Relaxed structures: Fm-3m LiF(100) on I23 Bi12GeO20(110)

9 cells of LiF(100) on 1 of Bi12GeO20(110), with [01-2] along [1-1-1]; the film is strained by +4.1% and −1.9% in the plane and −0.6% along its normal. The learned potential PET-MAD placed the film on the substrate, for up to three pairs of terminations. DFT then relaxed up to 6 Å on each side of the interface, with the rest of the substrate held and the rest of the film rigid, and the same atoms of each slab alone.

The interface (36 Bi, 81 F, 3 Ge, 81 Li and 60 O atoms), relaxed in r2SCAN+rVV10:
261
Lattice="8.7578 0 0 -2.9193 8.257 0 0 0 51.84" pbc="T T F"
Bi 3.986 3.894 6.564
O 4.579 6.088 6.867
O 2.211 4.739 7.168
O -1.004 3.807 7.26
O 2.108 8.01 7.401
Bi 6.62 5.677 7.703
Bi 2.961 0.207 7.759
O 3.488 2.208 7.914
O 5.245 4.147 8.348
Bi 2.96 6.446 8.39
O 0.713 0.889 8.522
Bi 0.623 3.514 8.505
Bi 6.081 2.1 8.866
O 0.503 5.673 9.033
O 6.378 6.574 9.789
O 3.364 0.032 9.861
Ge 0.044 0.052 9.89
O 7.042 0.07 9.925
O 7.624 3.202 9.958
O 5.091 2.379 10.735
Bi 2.974 1.863 11.041
Bi 0.081 6.318 10.956
Bi 4.885 4.929 11.276
O 0.633 0.744 11.4
O 2.174 6.314 11.562
O 0.747 4.045 11.788
Bi -0.931 2.827 12.085
Bi 3.039 8.068 12.301
O 6.607 4.652 12.443
O 3.513 0.578 12.617
O 3.687 3.736 12.669
O 4.696 6.641 12.708
Bi -2.164 7.536 13.445
Bi 1.988 4.601 13.522
O 8.131 0.593 14.298
O 1.776 2.512 14.259
O 2.293 7.633 14.35
O -0.735 3.651 14.524
Bi 3.675 1.426 14.666
Bi 5.895 4.193 14.882
O 6.432 6.185 15.204
O 2.293 0.031 15.378
O 3.51 4.964 15.612
Bi 0.119 2.151 15.699
Bi 3.675 7.552 15.915
Bi 0.119 6.295 16.026
O 6.432 1.494 16.205
O 3.51 2.458 17.059
O 1.147 4.128 17.059
Ge 2.919 4.128 17.059
O 6.348 4.128 17.059
O 1.776 7.361 17.059
O -0.735 6.563 17.913
Bi 5.895 2.211 18.092
Bi 5.895 5.982 18.203
Bi 1.988 0.829 18.418
O 3.51 4.964 18.506
O -0.735 2.172 18.74
O 3.687 8.126 18.913
Bi 1.988 6.955 19.236
Bi 0.119 3.94 19.451
O 3.687 0.524 19.594
O 6.432 4.706 19.767
O -2.151 7.864 19.82
O 1.776 2.512 19.858
Bi 3.675 3.408 20.596
Bi 7.827 0.472 20.673
O 2.293 4.722 21.448
O 4.696 6.641 21.41
O -0.627 3.505 21.501
O 2.184 7.78 21.674
Bi 6.594 5.554 21.817
Bi 2.976 0.064 22.032
O 3.564 2.05 22.336
O 5.229 4.161 22.571
O 0.527 0.823 22.715
Bi 3.03 6.257 22.839
Bi 0.765 3.451 23.074
Bi 5.927 2.176 23.152
O 0.505 5.616 23.342
O 3.357 0.01 24.168
Ge 0.055 0.057 24.225
O -1.119 3.184 24.246
O -2.28 6.645 24.229
O 4.101 8.232 24.296
O 5.199 2.275 25.096
Bi -0.048 6.444 25.214
O 0.617 0.948 25.608
Bi 3.108 1.752 25.627
O 2.212 6.424 25.569
Bi 5.151 4.958 25.725
O 0.923 4 25.995
Bi -0.77 2.839 26.332
Bi 3.168 8.146 26.377
O 6.865 4.637 26.797
O 3.883 0.324 26.931
O 3.711 3.672 26.928
O 4.304 6.392 27.163
Bi 2.257 5.066 27.369
Li 3.745 0.348 28.921
Li 4.55 6.662 29.17
F 1.04 3.799 29.327
F 2.652 7.645 29.283
F 8.163 0.277 29.406
F 2.008 1.158 29.405
F 7.209 2.972 29.406
Li 5.407 3.913 29.385
Li -0.86 4.869 29.417
F 0.049 6.644 29.415
Li 0.242 2.015 29.546
F 4.628 2.087 29.467
F 3.568 4.838 29.543
F 6.211 5.762 29.505
Li -1.717 7.582 29.462
Li 6.37 1.193 29.569
Li 2.892 2.889 29.554
Li 1.769 6.095 29.777
Li 8.166 0.214 31.418
Li 2.05 1.122 31.42
F 0.226 2.076 31.438
Li 4.597 2.053 31.427
F 2.807 2.982 31.449
Li 7.191 3.022 31.425
Li 1.028 3.898 31.436
F 5.415 3.909 31.434
F -0.732 4.824 31.409
Li 6.18 5.756 31.414
F 4.406 6.698 31.45
F -1.73 7.596 31.433
F 3.807 0.225 31.479
F 6.394 1.164 31.455
Li 3.652 4.853 31.455
F 1.822 5.778 31.51
Li 0.009 6.714 31.463
Li 2.67 7.651 31.514
Li 3.785 0.249 33.428
F 8.17 0.248 33.421
F 2.005 1.16 33.42
Li 6.392 1.178 33.435
Li 0.226 2.074 33.412
F 4.604 2.084 33.422
Li 2.816 2.992 33.419
F 7.199 3.003 33.414
F 1.031 3.913 33.417
Li 5.41 3.912 33.413
Li -0.755 4.833 33.411
F 3.627 4.833 33.421
Li 1.835 5.751 33.443
F 6.219 5.752 33.407
F 0.043 6.667 33.43
Li 4.438 6.671 33.421
Li -1.735 7.589 33.426
F 2.657 7.595 33.444
F 3.789 0.247 35.397
Li 8.168 0.247 35.397
Li 2.005 1.164 35.397
F 6.384 1.164 35.397
F 0.221 2.082 35.397
Li 4.6 2.082 35.397
F 2.816 2.999 35.397
Li 7.194 2.999 35.397
Li 1.032 3.916 35.397
F 5.41 3.916 35.397
F -0.752 4.834 35.397
Li 3.627 4.834 35.397
F 1.843 5.751 35.397
Li 6.221 5.751 35.397
Li 0.059 6.669 35.397
F 4.437 6.669 35.397
F -1.725 7.586 35.397
Li 2.653 7.586 35.397
Li 3.789 0.247 37.369
F 8.168 0.247 37.369
F 2.005 1.164 37.369
Li 6.384 1.164 37.369
Li 0.221 2.082 37.369
F 4.6 2.082 37.369
Li 2.816 2.999 37.369
F 7.194 2.999 37.369
F 1.032 3.916 37.369
Li 5.41 3.916 37.369
Li -0.752 4.834 37.369
F 3.627 4.834 37.369
Li 1.843 5.751 37.369
F 6.221 5.751 37.369
F 0.059 6.669 37.369
Li 4.437 6.669 37.369
Li -1.725 7.586 37.369
F 2.653 7.586 37.369
F 3.789 0.247 39.34
Li 8.168 0.247 39.34
Li 2.005 1.164 39.34
F 6.384 1.164 39.34
F 0.221 2.082 39.34
Li 4.6 2.082 39.34
F 2.816 2.999 39.34
Li 7.194 2.999 39.34
Li 1.032 3.916 39.34
F 5.41 3.916 39.34
F -0.752 4.834 39.34
Li 3.627 4.834 39.34
F 1.843 5.751 39.34
Li 6.221 5.751 39.34
Li 0.059 6.669 39.34
F 4.437 6.669 39.34
F -1.725 7.586 39.34
Li 2.653 7.586 39.34
Li 3.789 0.247 41.312
F 8.168 0.247 41.312
F 2.005 1.164 41.312
Li 6.384 1.164 41.312
Li 0.221 2.082 41.312
F 4.6 2.082 41.312
Li 2.816 2.999 41.312
F 7.194 2.999 41.312
F 1.032 3.916 41.312
Li 5.41 3.916 41.312
Li -0.752 4.834 41.312
F 3.627 4.834 41.312
Li 1.843 5.751 41.312
F 6.221 5.751 41.312
F 0.059 6.669 41.312
Li 4.437 6.669 41.312
Li -1.725 7.586 41.312
F 2.653 7.586 41.312
F 3.791 0.247 43.287
Li 8.173 0.249 43.297
Li 2.01 1.166 43.297
F 6.386 1.164 43.287
F 0.223 2.082 43.287
Li 4.605 2.084 43.297
F 2.818 2.999 43.287
Li 7.2 3.001 43.297
Li 1.037 3.919 43.297
F 5.413 3.916 43.287
F -0.75 4.834 43.287
Li 3.632 4.836 43.297
F 1.845 5.751 43.287
Li 6.227 5.754 43.297
Li 0.064 6.671 43.297
F 4.44 6.669 43.287
F -1.723 7.586 43.287
Li 2.659 7.588 43.297
Li 3.791 0.245 45.219
Li 6.386 1.163 45.219
Li 0.223 2.08 45.219
Li 2.818 2.997 45.219
Li 5.413 3.915 45.219
Li -0.75 4.832 45.219
Li 1.845 5.75 45.219
Li 4.44 6.667 45.219
Li -1.723 7.585 45.219
F 8.171 0.247 45.3
F 2.008 1.165 45.3
F 4.603 2.082 45.3
F 7.198 3 45.3
F 1.035 3.917 45.3
F 3.63 4.835 45.3
F 6.225 5.752 45.3
F 0.062 6.67 45.3
F 2.657 7.587 45.3

The strained slab of Fm-3m LiF(100) alone (81 F and 81 Li atoms), relaxed in r2SCAN+rVV10:
162
Lattice="8.7578 0 0 -2.9193 8.257 0 0 0 30.24" pbc="T T F"
F 8.172 0.239 7.205
F 2.009 1.157 7.205
F 4.605 2.075 7.205
F 7.2 2.991 7.205
F 1.037 3.91 7.205
F 3.632 4.827 7.205
F 6.227 5.744 7.205
F 0.064 6.662 7.205
F 2.658 7.579 7.205
Li 3.793 0.239 7.265
Li 6.389 1.155 7.264
Li 0.226 2.072 7.264
Li 2.82 2.994 7.264
Li 5.416 3.907 7.264
Li -0.747 4.823 7.265
Li 1.845 5.745 7.262
Li 4.442 6.66 7.264
Li -1.721 7.577 7.264
F 3.794 0.24 9.203
Li 8.171 0.238 9.191
Li 2.008 1.155 9.192
F 6.389 1.157 9.203
F 0.226 2.075 9.203
Li 4.603 2.074 9.192
F 2.82 2.993 9.203
Li 7.198 2.99 9.192
Li 1.036 3.908 9.192
F 5.416 3.909 9.203
F -0.747 4.827 9.203
Li 3.63 4.826 9.19
F 1.847 5.745 9.204
Li 6.225 5.743 9.192
Li 0.063 6.659 9.191
F 4.442 6.661 9.203
F -1.721 7.579 9.203
Li 2.657 7.578 9.192
Li 3.792 0.239 11.177
F 8.172 0.24 11.176
F 2.009 1.158 11.176
Li 6.387 1.157 11.176
Li 0.224 2.073 11.177
F 4.604 2.075 11.176
Li 2.819 2.992 11.177
F 7.199 2.992 11.176
F 1.036 3.91 11.176
Li 5.413 3.909 11.177
Li -0.749 4.826 11.177
F 3.631 4.827 11.176
Li 1.846 5.743 11.176
F 6.226 5.745 11.176
F 0.063 6.662 11.176
Li 4.44 6.661 11.177
Li -1.723 7.578 11.176
F 2.658 7.58 11.176
F 3.792 0.24 13.151
Li 8.171 0.24 13.151
Li 2.008 1.158 13.151
F 6.387 1.158 13.151
F 0.224 2.075 13.151
Li 4.603 2.075 13.151
F 2.819 2.993 13.151
Li 7.198 2.993 13.151
Li 1.035 3.91 13.151
F 5.414 3.91 13.151
F -0.749 4.828 13.151
Li 3.63 4.828 13.151
F 1.846 5.745 13.151
Li 6.225 5.745 13.151
Li 0.062 6.663 13.151
F 4.441 6.663 13.151
F -1.722 7.58 13.151
Li 2.657 7.58 13.151
Li 3.792 0.24 15.123
F 8.171 0.24 15.123
F 2.008 1.158 15.123
Li 6.387 1.158 15.123
Li 0.224 2.075 15.123
F 4.603 2.075 15.123
Li 2.819 2.993 15.123
F 7.198 2.993 15.123
F 1.035 3.91 15.123
Li 5.414 3.91 15.123
Li -0.749 4.828 15.123
F 3.63 4.828 15.123
Li 1.846 5.745 15.123
F 6.225 5.745 15.123
F 0.062 6.663 15.123
Li 4.441 6.663 15.123
Li -1.722 7.58 15.123
F 2.657 7.58 15.123
F 3.792 0.24 17.094
Li 8.171 0.24 17.094
Li 2.008 1.158 17.094
F 6.387 1.158 17.094
F 0.224 2.075 17.094
Li 4.603 2.075 17.094
F 2.819 2.993 17.094
Li 7.198 2.993 17.094
Li 1.035 3.91 17.094
F 5.414 3.91 17.094
F -0.749 4.828 17.094
Li 3.63 4.828 17.094
F 1.846 5.745 17.094
Li 6.225 5.745 17.094
Li 0.062 6.663 17.094
F 4.441 6.663 17.094
F -1.722 7.58 17.094
Li 2.657 7.58 17.094
Li 3.792 0.24 19.066
F 8.171 0.24 19.066
F 2.008 1.158 19.066
Li 6.387 1.158 19.066
Li 0.224 2.075 19.066
F 4.603 2.075 19.066
Li 2.819 2.993 19.066
F 7.198 2.993 19.066
F 1.035 3.91 19.066
Li 5.414 3.91 19.066
Li -0.749 4.828 19.066
F 3.63 4.828 19.066
Li 1.846 5.745 19.066
F 6.225 5.745 19.066
F 0.062 6.663 19.066
Li 4.441 6.663 19.066
Li -1.722 7.58 19.066
F 2.657 7.58 19.066
F 3.795 0.241 21.041
F 6.389 1.158 21.041
F 0.227 2.075 21.041
F 2.821 2.993 21.041
F 5.416 3.91 21.041
F -0.747 4.828 21.041
F 1.848 5.745 21.041
F 4.443 6.663 21.041
F -1.72 7.58 21.041
Li 8.177 0.243 21.051
Li 2.014 1.16 21.051
Li 4.609 2.078 21.051
Li 7.204 2.995 21.051
Li 1.041 3.912 21.051
Li 3.636 4.83 21.051
Li 6.231 5.747 21.051
Li 0.068 6.665 21.051
Li 2.663 7.582 21.051
Li 3.794 0.239 22.973
Li 6.389 1.156 22.973
Li 0.226 2.074 22.973
Li 2.821 2.991 22.973
Li 5.416 3.909 22.973
Li -0.747 4.826 22.973
Li 1.848 5.744 22.973
Li 4.443 6.661 22.973
Li -1.72 7.579 22.973
F 8.175 0.241 23.054
F 2.012 1.159 23.054
F 4.607 2.076 23.054
F 7.202 2.994 23.054
F 1.039 3.911 23.054
F 3.634 4.828 23.054
F 6.229 5.746 23.054
F 0.066 6.663 23.054
F 2.66 7.581 23.054
